Relaxed structures: Mg(0001) on TaN-ended Ta2N(11−21) (ε-Fe2N structure)

The metal film is strained to fit the substrate, and the learned potential PET-MAD placed it. DFT then relaxed the substrate's upper half and the film's two nearest planes, with the rest of the film rigid.

The interface (48 Mg, 24 N and 48 Ta atoms), relaxed in r2SCAN+rVV10:
120
Lattice="5.7922 7.0747 0 -8.6411 7.0747 0 0 0 29.1339" pbc="T T F"
N -0.984 2.823 5.509
N -4.52 5.732 5.5
N 2.696 5.732 5.5
N -2.408 9.898 5.509
N -8.105 6.657 6.272
N -0.888 6.657 6.272
Ta -5.987 6.898 6.319
Ta 1.23 6.898 6.319
N -6.213 9.068 6.25
N 1.003 9.068 6.25
Ta -2.623 2.221 6.433
Ta -0.627 4.531 6.443
Ta -4.047 9.295 6.433
Ta -2.051 11.605 6.443
Ta 0.334 1.699 6.528
Ta -1.09 8.774 6.528
Ta -4.964 4.109 6.603
Ta 2.252 4.109 6.603
Ta -3.001 6.407 6.634
Ta 4.216 6.407 6.634
N -4.47 7.588 7.636
N 2.747 7.588 7.636
Ta -2.651 4.19 8.512
Ta -4.075 11.264 8.512
Ta -7.961 6.535 8.568
Ta -0.744 6.535 8.568
Ta -6.012 8.873 8.577
Ta 1.205 8.873 8.577
N -4.78 3.913 8.749
N 2.437 3.913 8.749
Ta -1.609 1.317 8.951
Ta 0.323 3.675 8.95
Ta -4.964 6.033 8.95
Ta 2.253 6.033 8.95
Ta -3.033 8.392 8.951
Ta -1.102 10.75 8.95
N -1.155 4.917 9.904
N -6.457 7.278 9.933
N 0.758 7.279 9.932
N -2.579 11.992 9.905
Ta 0.678 1.415 10.904
Ta -4.558 3.748 10.892
Ta 2.661 3.745 10.888
Ta -2.664 6.109 10.896
Ta 4.551 6.111 10.895
Ta -0.749 8.491 10.902
N -2.866 8.252 11.136
N 4.352 8.252 11.133
Ta -1.629 3.311 11.238
Ta -3.057 10.388 11.239
Ta 0.323 5.644 11.264
Ta -4.974 8.004 11.302
Ta 2.242 8.005 11.303
Ta -1.103 12.716 11.264
N -6.488 9.239 12.271
N 0.725 9.237 12.27
Ta -1.21 1.027 13.234
Ta 0.645 3.418 13.2
Ta -4.628 5.716 13.215
Ta 2.593 5.733 13.217
Ta -2.645 8.095 13.237
Ta -0.784 10.489 13.203
N -1.47 3.16 13.422
N 0.43 5.513 13.427
N -2.896 10.235 13.422
N -0.995 12.588 13.43
Ta -3.568 2.972 13.542
Ta -1.701 5.287 13.533
Ta -7.041 7.6 13.524
Ta 0.176 7.601 13.526
Ta -4.992 10.049 13.547
Ta -3.127 12.361 13.537
Mg 0.61 5.355 15.646
Mg 2.508 7.726 15.566
Mg -4.668 7.773 15.574
Mg -1.334 2.995 15.662
Mg -6.572 5.395 15.651
Mg -2.719 10.107 15.662
Mg 1.646 2.473 15.862
Mg -3.56 4.947 15.905
Mg 3.583 4.85 15.91
Mg 5.501 7.182 15.935
Mg -1.632 7.265 15.933
Mg 0.298 9.63 15.856
Mg 2.118 9.433 18.333
Mg -1.74 4.721 18.366
Mg 3.216 6.416 18.445
Mg 0.205 7.067 18.36
Mg -6.365 7.883 18.363
Mg -4.432 10.234 18.374
Mg -2.5 12.586 18.389
Mg -0.647 1.696 18.473
Mg 1.288 4.035 18.454
Mg -5.123 5.052 18.47
Mg -3.208 7.413 18.454
Mg -1.244 9.764 18.458
Mg 1.061 2.113 21.02
Mg -2.065 2.703 21.02
Mg 2.992 4.471 21.02
Mg -0.134 5.061 21.02
Mg -3.26 5.65 21.02
Mg -6.385 6.24 21.02
Mg 4.923 6.83 21.02
Mg 1.797 7.419 21.02
Mg -1.329 8.009 21.02
Mg -4.454 8.598 21.02
Mg 0.602 10.367 21.02
Mg -2.524 10.956 21.02
Mg -0.625 1.523 23.583
Mg 1.306 3.882 23.583
Mg -1.819 4.471 23.583
Mg -4.945 5.061 23.583
Mg 3.237 6.24 23.583
Mg 0.111 6.829 23.583
Mg -3.014 7.419 23.583
Mg -6.14 8.009 23.583
Mg 2.042 9.188 23.583
Mg -1.084 9.777 23.583
Mg -4.209 10.367 23.583
Mg -2.278 12.725 23.583

The strained film alone (48 Mg atoms), relaxed in r2SCAN+rVV10:
48
Lattice="5.7922 7.0747 0 -8.6411 7.0747 0 0 0 29.1339" pbc="T T F"
Mg 1.784 7.44 15.727
Mg 1.084 2.137 15.811
Mg -2.065 2.71 15.797
Mg 3.012 4.494 15.805
Mg -0.154 5.075 15.791
Mg -3.256 5.628 15.793
Mg -6.411 6.253 15.792
Mg 4.919 6.852 15.818
Mg -1.315 7.98 15.783
Mg -4.444 8.561 15.772
Mg 0.559 10.373 15.827
Mg -2.562 10.968 15.787
Mg 1.255 3.949 18.42
Mg -1.884 4.543 18.424
Mg -4.994 5.125 18.429
Mg 3.171 6.324 18.423
Mg 0.038 6.906 18.441
Mg -6.2 8.073 18.436
Mg 1.985 9.252 18.416
Mg -1.151 9.846 18.419
Mg -4.28 10.434 18.441
Mg -2.353 12.792 18.448
Mg -0.677 1.589 18.451
Mg -3.075 7.495 18.451
Mg 1.061 2.113 21.02
Mg -2.065 2.703 21.02
Mg 2.992 4.471 21.02
Mg -0.134 5.061 21.02
Mg -3.26 5.65 21.02
Mg -6.385 6.24 21.02
Mg 4.923 6.83 21.02
Mg 1.797 7.419 21.02
Mg -1.329 8.009 21.02
Mg -4.454 8.598 21.02
Mg 0.602 10.367 21.02
Mg -2.524 10.956 21.02
Mg -0.625 1.523 23.583
Mg 1.306 3.882 23.583
Mg -1.819 4.471 23.583
Mg -4.945 5.061 23.583
Mg 3.237 6.24 23.583
Mg 0.111 6.829 23.583
Mg -3.014 7.419 23.583
Mg -6.14 8.009 23.583
Mg 2.042 9.188 23.583
Mg -1.084 9.777 23.583
Mg -4.209 10.367 23.583
Mg -2.278 12.725 23.583

The substrate's slab alone (24 N and 48 Ta atoms), relaxed in r2SCAN+rVV10:
72
Lattice="5.7922 7.0747 0 -8.6411 7.0747 0 0 0 29.1339" pbc="T T F"
N -0.984 2.823 5.509
N -4.52 5.732 5.5
N 2.696 5.732 5.5
N -2.408 9.898 5.509
N -8.105 6.657 6.272
N -0.888 6.657 6.272
Ta -5.987 6.898 6.319
Ta 1.23 6.898 6.319
N -6.213 9.068 6.25
N 1.003 9.068 6.25
Ta -2.623 2.221 6.433
Ta -0.627 4.531 6.443
Ta -4.047 9.295 6.433
Ta -2.051 11.605 6.443
Ta 0.334 1.699 6.528
Ta -1.09 8.774 6.528
Ta -4.964 4.109 6.603
Ta 2.252 4.109 6.603
Ta -3.001 6.407 6.634
Ta 4.216 6.407 6.634
N -4.47 7.588 7.636
N 2.747 7.588 7.636
Ta -2.651 4.19 8.512
Ta -4.075 11.264 8.512
Ta -7.961 6.535 8.568
Ta -0.744 6.535 8.568
Ta -6.012 8.873 8.577
Ta 1.205 8.873 8.577
N -4.78 3.913 8.749
N 2.437 3.913 8.749
Ta -1.609 1.317 8.951
Ta 0.323 3.675 8.95
Ta -4.964 6.033 8.95
Ta 2.253 6.033 8.95
Ta -3.033 8.392 8.951
Ta -1.102 10.75 8.95
N -1.153 4.922 9.909
N -6.454 7.276 9.928
N 0.763 7.276 9.928
N -2.577 11.997 9.909
Ta 0.675 1.395 10.906
Ta 2.633 3.751 10.879
Ta -2.673 6.091 10.891
Ta 4.543 6.091 10.891
Ta -0.75 8.47 10.906
Ta 1.209 10.825 10.879
N -2.852 8.239 11.14
N 4.365 8.239 11.14
Ta -1.585 3.309 11.243
Ta -3.009 10.384 11.243
Ta -6.898 5.657 11.28
Ta 0.319 5.657 11.28
Ta -4.96 8.012 11.299
Ta 2.257 8.012 11.299
N -6.503 9.257 12.267
N 0.714 9.257 12.267
Ta -1.211 1.037 13.228
Ta 0.633 3.441 13.153
Ta -4.637 5.772 13.171
Ta 2.58 5.772 13.171
Ta -2.635 8.112 13.228
Ta -0.792 10.515 13.153
Ta -3.518 3.02 13.405
Ta -1.685 5.314 13.443
Ta -7.032 7.608 13.445
Ta 0.185 7.608 13.445
Ta -4.943 10.094 13.405
Ta -3.109 12.389 13.443
N -1.446 3.152 13.603
N 0.453 5.519 13.586
N -2.87 10.227 13.603
N -0.971 12.593 13.586

The strained film alone (48 Mg atoms), relaxed in r2SCAN+rVV10:
48
Lattice="5.7922 7.0747 0 -8.6411 7.0747 0 0 0 29.1339" pbc="T T F"
Mg 1.095 2.836 15.665
Mg -2.031 3.426 15.665
Mg 3.026 5.195 15.665
Mg -0.1 5.784 15.665
Mg -3.225 6.374 15.665
Mg -6.351 6.963 15.665
Mg 4.957 7.553 15.665
Mg 1.831 8.142 15.665
Mg -1.295 8.732 15.665
Mg -4.42 9.322 15.665
Mg 0.636 11.09 15.665
Mg -2.49 11.68 15.665
Mg -0.651 2.296 18.302
Mg 1.28 4.654 18.302
Mg -1.846 5.244 18.302
Mg -4.971 5.833 18.302
Mg 3.211 7.013 18.302
Mg 0.085 7.602 18.302
Mg -3.041 8.192 18.302
Mg -6.166 8.781 18.302
Mg 2.016 9.96 18.302
Mg -1.11 10.55 18.302
Mg -4.235 11.14 18.302
Mg -2.305 13.498 18.302
Mg 1.086 2.843 20.93
Mg -2.04 3.433 20.93
Mg 3.016 5.202 20.93
Mg -0.109 5.791 20.93
Mg -3.235 6.381 20.93
Mg -6.36 6.97 20.93
Mg 4.947 7.56 20.93
Mg 1.822 8.149 20.93
Mg -1.304 8.739 20.93
Mg -4.43 9.329 20.93
Mg 0.627 11.097 20.93
Mg -2.499 11.687 20.93
Mg -0.6 2.254 23.492
Mg 1.331 4.612 23.492
Mg -1.795 5.202 23.492
Mg -4.92 5.791 23.492
Mg 3.262 6.97 23.492
Mg 0.136 7.56 23.492
Mg -2.99 8.149 23.492
Mg -6.115 8.739 23.492
Mg 2.067 9.918 23.492
Mg -1.059 10.508 23.492
Mg -4.184 11.097 23.492
Mg -2.254 13.456 23.492
